Relaxed crystal structures

Ag2InTe3 (Cc), relaxed in r2SCAN:
{"group": "Cc", "cell": {"a": 7.891, "b": 13.618, "c": 7.774, "beta": 108.83}, "sites": [["Ag", "4a", 0, 0.0821, 0], ["Ag", "4a", 0.0113, 0.2515, 0.5013], ["In", "4a", 0.0158, 0.4135, 0.0117], ["Te", "4a", 0.3756, 0.0845, 0.126], ["Te", "4a", 0.3787, 0.2538, 0.629], ["Te", "4a", 0.3896, 0.4146, 0.128]]}

CuSn2As3 (Cc), relaxed in PBEsol:
{"group": "Cc", "cell": {"a": 7.188, "b": 12.442, "c": 7.203, "beta": 109.77}, "sites": [["Cu", "4a", 0, 0.0807, 0], ["Sn", "4a", 0.0064, 0.2447, 0.5145], ["Sn", "4a", 0.0251, 0.4182, 0.0151], ["As", "4a", 0.3509, 0.083, 0.1243], ["As", "4a", 0.3961, 0.2636, 0.6236], ["As", "4a", 0.411, 0.4331, 0.1563]]}
